Relaxed structures: P63/mmc YCuO2(11-22) on Fm-3m PbS(100)

1 cell of YCuO2(11-22) on 4 of PbS(100), with [1-100] along [001]; the film is strained by +0.1% and −2.5% in the plane and +1.0% along its normal. The learned potential PET-MAD placed the film on the substrate, for up to three pairs of terminations. DFT then relaxed up to 6 Å on each side of the interface, with the rest of the substrate held and the rest of the film rigid, and the same atoms of each slab alone.

The interface (22 Cu, 44 O, 32 Pb, 32 S and 22 Y atoms), relaxed in r2SCAN+rVV10:
152
Lattice="4.2033 4.2033 0 -8.4066 8.4066 0 0 0 56" pbc="T T F"
S 0.006 0.008 7.414
Pb -2.097 2.104 7.368
S -4.197 4.211 7.414
S 0.006 4.211 7.414
Pb -6.301 6.307 7.368
Pb -2.097 6.307 7.368
S -4.197 8.414 7.414
Pb -6.3 10.511 7.368
S -2.096 2.099 10.145
S -6.3 6.302 10.145
S -2.096 6.302 10.145
S -6.3 10.505 10.145
Pb -4.201 4.201 10.189
Pb 0.003 4.201 10.189
Pb -8.404 8.404 10.189
Pb -4.201 8.404 10.189
S 0 0 13.298
Pb -2.102 2.102 13.298
Pb 2.102 2.102 13.298
S -4.203 4.203 13.298
S 0 4.203 13.298
Pb -6.305 6.305 13.298
Pb -2.102 6.305 13.298
S -4.203 8.407 13.298
Pb 0 0 16.27
S -2.102 2.102 16.27
S 2.102 2.102 16.27
Pb -4.203 4.203 16.27
Pb 0 4.203 16.27
S -6.305 6.305 16.27
S -2.102 6.305 16.27
Pb -4.203 8.407 16.27
S 0 0 19.243
Pb -2.102 2.102 19.243
Pb 2.102 2.102 19.243
S -4.203 4.203 19.243
S 0 4.203 19.243
Pb -6.305 6.305 19.243
Pb -2.102 6.305 19.243
S -4.203 8.407 19.243
Pb 0 0 22.215
S -2.102 2.102 22.215
S 2.102 2.102 22.215
Pb -4.203 4.203 22.215
Pb 0 4.203 22.215
S -6.305 6.305 22.215
S -2.102 6.305 22.215
Pb -4.203 8.407 22.215
S 0.014 0.025 25.044
S -0.024 8.376 25.045
Pb -2.025 2.13 25.068
Pb -2.199 10.453 25.131
Pb 2.008 2.033 25.192
S -0.02 4.215 25.158
Pb -2.013 6.406 25.163
S -4.252 8.376 25.173
Pb -3.811 4.653 27.993
S -6.56 10.038 28.228
Pb -4.478 12.113 28.249
Pb 0.401 4.782 28.332
S -1.47 6.754 28.273
Pb -4.638 8.13 28.282
S -2.476 10.206 28.326
S -1.689 2.717 28.566
Cu -2.767 3.371 30.357
O 3.818 4.2 30.395
O -4.041 4.773 30.408
Y 0.232 2.059 30.513
Y -1.979 8.504 30.53
O 0.689 4.27 30.725
O -4.098 7.891 30.73
Cu -0.43 5.543 31.366
Cu -5.27 9.059 31.448
O -1.66 6.776 31.906
O -6.515 10.271 31.954
Y 2.503 4.027 32.113
Y -3.821 6.14 32.136
O -0.953 1.952 32.421
O -1.739 9.597 32.444
Cu -2.21 3.165 32.888
Cu -2.949 10.814 33.035
O -3.41 4.354 33.555
O -4.153 12.051 33.577
Y 0.772 1.549 33.888
Y -1.332 7.856 33.876
O 1.471 3.674 34.167
O -3.451 7.143 34.161
Cu 0.256 4.884 34.711
Cu -4.665 8.371 34.692
O -0.957 6.103 35.26
O -5.882 9.576 35.269
Y 3.225 3.292 35.561
Y -3.078 5.396 35.559
O -0.263 1.211 35.861
O -0.986 8.894 35.86
Cu -1.486 2.418 36.411
Cu -2.205 10.106 36.408
O -2.702 3.635 36.958
O -3.43 11.311 36.959
Y -0.608 7.129 37.257
Y -6.915 9.228 37.258
O 2.208 2.944 37.558
O -2.718 6.424 37.557
Cu 0.984 4.151 38.108
Cu -3.938 7.636 38.105
O -0.232 5.368 38.655
O -5.163 8.841 38.656
Y -2.341 4.659 38.954
Y -4.444 10.961 38.955
O 0.475 0.473 39.255
O -0.248 8.157 39.254
Cu -0.748 1.68 39.805
Cu -1.467 9.369 39.802
O -1.964 2.897 40.352
O -2.693 10.574 40.353
Y 0.13 6.392 40.651
Y -6.177 8.491 40.653
O -1.981 5.686 40.951
O -5.461 10.613 40.953
Cu 1.722 3.413 41.503
Cu -3.2 6.898 41.5
O 0.506 4.63 42.05
O -4.426 8.104 42.05
Y -1.603 3.921 42.348
Y -3.707 10.224 42.35
O 0.49 7.419 42.648
O -7.194 8.143 42.65
Cu -0.022 0.947 43.197
Cu -0.706 8.652 43.157
O -1.231 2.171 43.742
O -1.911 9.878 43.7
Y 0.863 5.655 44.023
Y -5.485 7.819 44.075
O -1.245 4.94 44.347
O -4.677 9.873 44.373
Cu 2.528 2.715 44.881
Cu -2.442 6.165 44.93
O 1.279 3.889 45.441
O -3.714 7.371 45.458
Y -2.81 9.403 45.606
Y -0.854 3.169 45.831
O 1.21 6.642 46.057
O -6.459 7.329 46.08
Cu -7.758 8.532 46.432
Cu -0.127 7.74 46.595
O -0.571 1.296 46.993
O -1.283 9.023 47.043
Y 1.569 4.946 47.311
Y -4.568 6.676 47.402
O -0.454 4.351 47.639
Cu -1.708 5.596 48.031
O -2.981 6.669 48.628

The strained slab of P63/mmc YCuO2(11-22) alone (22 Cu, 44 O and 22 Y atoms), relaxed in r2SCAN+rVV10:
88
Lattice="4.2033 4.2033 0 -8.4066 8.4066 0 0 0 33.6" pbc="T T F"
O -1.713 2.595 7.148
Cu -2.967 3.707 7.725
O -4.229 4.946 8.12
Y -0.133 2.66 8.36
Y -2.05 8.591 8.441
O 0.798 4.509 8.72
O -4.109 8.02 8.784
Cu -0.34 5.8 9.186
Cu -5.33 9.201 9.307
O 1.784 1.997 9.673
O -1.686 6.898 9.695
Y -3.808 6.13 9.908
Y 2.308 4.135 10.167
O -0.958 1.946 10.307
O -1.751 9.649 10.312
Cu -2.252 3.147 10.8
Cu -3.007 10.812 10.875
O -3.437 4.372 11.407
O -4.221 12.043 11.385
Y 0.815 1.482 11.669
Y -1.348 7.876 11.723
O -3.449 7.138 12.01
O 1.414 3.635 12.075
Cu -4.649 8.368 12.546
Cu 0.22 4.877 12.605
O -0.968 6.121 13.11
O -5.877 9.572 13.104
Y 3.226 3.287 13.406
Y -3.077 5.392 13.404
O -0.262 1.206 13.706
O -0.984 8.889 13.704
Cu -1.485 2.413 14.256
Cu -2.204 10.101 14.253
O -2.701 3.63 14.803
O -3.429 11.306 14.804
Y -0.607 7.124 15.101
Y -6.914 9.223 15.103
O 2.209 2.939 15.403
O -2.717 6.419 15.402
Cu -3.937 7.631 15.95
Cu 0.986 4.146 15.953
O -0.23 5.363 16.5
O -5.162 8.836 16.501
Y -2.34 4.654 16.799
Y -4.443 10.956 16.8
O -0.247 8.152 17.099
O -7.931 8.875 17.1
Cu -1.466 9.364 17.647
Cu -0.747 1.675 17.65
O -1.963 2.892 18.197
O -2.692 10.569 18.198
Y 0.131 6.387 18.496
Y -6.176 8.486 18.497
O -1.98 5.681 18.796
O -5.46 10.608 18.797
Cu 1.723 3.408 19.347
Cu -3.199 6.893 19.344
O 0.507 4.625 19.895
O -4.425 8.099 19.895
Y -1.602 3.917 20.193
Y -3.706 10.219 20.195
O 0.491 7.414 20.493
O -7.193 8.138 20.495
Cu -0.021 0.942 21.041
Cu -0.704 8.647 21.002
O -1.91 9.873 21.544
O -1.23 2.166 21.587
Y 0.864 5.651 21.868
Y -5.484 7.814 21.92
O -1.244 4.935 22.192
O -4.676 9.868 22.218
Cu 2.529 2.71 22.726
Cu -2.441 6.16 22.775
O 1.28 3.884 23.286
O -3.713 7.366 23.302
Y -2.809 9.398 23.451
Y -0.853 3.164 23.676
O 1.211 6.637 23.902
O -6.458 7.324 23.924
Cu -7.757 8.527 24.277
Cu -0.126 7.735 24.439
O -0.57 1.292 24.837
O -1.282 9.018 24.888
Y 1.57 4.941 25.156
Y -4.567 6.671 25.247
O -0.453 4.346 25.484
Cu -1.707 5.591 25.876
O -2.98 6.665 26.473
